Relaxed structures: P4/nmm LaOF(100) on P42/mnm CoF2(100)

2 cells of LaOF(100) on 3 of CoF2(100), with [001] along [01-1]; the film is strained by −1.8% and −4.5% in the plane and +3.1% along its normal. The learned potential PET-MAD placed the film on the substrate, for up to three pairs of terminations. DFT then relaxed up to 6 Å on each side of the interface, with the rest of the substrate held and the rest of the film rigid, and the same atoms of each slab alone.

The interface (24 Co, 66 F, 18 La and 18 O atoms), relaxed in r2SCAN+rVV10:
126
Lattice="3.1789 4.6316 0 -6.3578 4.6316 0 0 0 50.4" pbc="T T F"
F -0.003 1.695 6.849
F -3.181 6.327 6.849
F -0.003 6.327 6.849
Co -1.591 2.273 7.804
Co -4.77 6.904 7.804
Co -1.591 6.904 7.804
F -3.179 3.332 8.681
F 0 3.332 8.681
F -3.179 7.963 8.681
F -4.769 5.594 9.301
F -1.59 5.594 9.301
F 1.589 5.594 9.301
Co -0.001 0.003 10.181
Co -3.179 4.634 10.181
Co -0.001 4.634 10.181
F -4.77 3.704 11.08
F -1.591 3.704 11.08
F 1.588 3.704 11.08
F 0 1.393 11.616
F -3.179 6.025 11.616
F 0 6.025 11.616
Co -1.589 2.316 12.522
Co 1.589 2.316 12.522
Co -1.589 6.947 12.522
F -3.179 3.226 13.432
F 0 3.226 13.432
F -3.179 7.858 13.432
F -4.768 5.542 13.927
F -1.589 5.542 13.927
F 1.589 5.542 13.927
Co 0 0 14.838
Co -3.179 4.632 14.838
Co 0 4.632 14.838
F -4.768 3.721 15.748
F -1.589 3.721 15.748
F 1.589 3.721 15.748
F 0 1.405 16.243
F -3.179 6.037 16.243
F 0 6.037 16.243
Co -1.589 2.316 17.154
Co 1.589 2.316 17.154
Co -1.589 6.947 17.154
F -3.179 3.226 18.064
F 0 3.226 18.064
F -3.179 7.858 18.064
F -4.768 5.542 18.559
F -1.589 5.542 18.559
F 1.589 5.542 18.559
Co 0 0 19.469
Co -3.179 4.632 19.469
Co 0 4.632 19.469
F -4.785 3.65 20.243
F -1.566 3.636 20.316
F 1.587 3.652 20.289
F 0.047 5.946 20.942
F 0.061 1.284 21.023
F -3.253 5.885 21.095
Co -1.591 6.995 21.686
Co -1.519 2.225 21.88
Co 1.524 2.444 21.857
F -3.12 3.322 22.322
F -3.22 8.05 22.544
F -0.056 3.368 22.661
F -1.476 5.807 23.222
Co -3.148 4.811 23.504
F -1.549 1.128 23.674
F -4.465 6.221 23.726
F -4.612 3.619 24.283
Co -0.127 5.037 24.535
Co -3.501 7.992 24.554
F -1.958 4.012 24.869
F 0.857 3.46 25.199
O 0.042 6.09 26.166
La -0.678 1.536 26.251
O -3.049 8.519 26.272
La -3.789 3.809 26.561
F -4.622 6.092 26.732
F -1.534 3.469 27.331
O 1.948 5.276 28.352
La -0.406 5.276 28.511
O -1.285 7.481 28.492
La -3.641 7.627 28.491
F -2.955 5.212 28.601
F 0.385 2.922 28.798
La -0.594 1.537 30.59
La -3.783 3.842 30.609
F -1.305 4.007 30.635
O 0.255 6.265 30.579
O -2.95 8.602 30.566
F -4.434 6.282 30.66
F 0.25 2.84 32.691
F -2.929 5.156 32.691
O 1.901 5.183 32.689
La -0.42 5.308 32.689
O -1.278 7.498 32.689
La -3.599 7.623 32.689
La -0.613 1.528 34.782
La -3.792 3.843 34.782
F -1.283 3.996 34.783
F -4.462 6.311 34.783
O 0.246 6.284 34.781
O -2.933 8.6 34.781
F 0.25 2.84 36.874
F -2.929 5.156 36.874
O 1.901 5.183 36.873
La -0.42 5.308 36.873
O -1.278 7.498 36.873
La -3.599 7.623 36.873
La -0.608 1.518 38.944
La -3.787 3.834 38.944
F -1.275 3.991 38.972
F -4.454 6.307 38.972
O 0.245 6.274 38.97
O -2.934 8.59 38.97
F 0.263 2.848 41.046
F -2.916 5.164 41.046
O 1.925 5.215 41.073
La -0.411 5.324 41.121
O -1.254 7.531 41.073
La -3.59 7.64 41.121
La -0.59 1.548 43.054
La -3.769 3.864 43.054
F -1.265 3.993 43.052
F -4.444 6.309 43.052
O 0.316 6.379 43.139
O -2.863 8.695 43.139

The strained slab of P4/nmm LaOF(100) alone (18 F, 18 La and 18 O atoms), relaxed in r2SCAN+rVV10:
54
Lattice="3.1789 4.6316 0 -6.3578 4.6316 0 0 0 30.24" pbc="T T F"
O -2.541 2.376 6.778
F -0.949 4.607 6.831
O -5.72 4.692 6.778
F -4.127 6.923 6.83
La -0.268 2.17 6.886
La -3.446 4.486 6.886
O -0.937 1.205 8.839
O -4.115 3.52 8.839
La -0.096 5.945 8.777
La -3.275 8.26 8.777
F 0.581 3.474 8.864
F -2.598 5.79 8.864
O -2.615 2.27 10.932
O -5.794 4.586 10.932
F -0.957 4.613 10.934
F -4.136 6.928 10.934
La -0.283 2.151 10.959
La -3.462 4.467 10.959
O -0.962 1.173 13.028
O -4.141 3.489 13.028
F 0.567 3.462 13.03
F -2.612 5.778 13.03
La -0.104 5.93 13.028
La -3.283 8.245 13.028
La -0.297 2.15 15.12
O -2.617 2.274 15.119
La -3.475 4.465 15.12
O -5.796 4.59 15.119
F -0.966 4.617 15.121
F -4.145 6.933 15.121
O -0.962 1.173 17.211
O -4.141 3.489 17.211
F 0.567 3.462 17.213
F -2.612 5.778 17.213
La -0.104 5.93 17.211
La -3.283 8.245 17.211
La -0.291 2.14 19.282
O -2.618 2.264 19.308
La -3.47 4.456 19.282
O -5.797 4.58 19.308
F -0.958 4.613 19.311
F -4.137 6.929 19.311
O -0.938 1.205 21.412
O -4.117 3.521 21.412
F 0.58 3.47 21.385
F -2.599 5.786 21.385
La -0.095 5.946 21.459
La -3.273 8.262 21.459
La -0.273 2.17 23.393
La -3.452 4.486 23.393
F -0.949 4.615 23.39
F -4.128 6.931 23.39
O -2.547 2.37 23.478
O -5.726 4.686 23.478
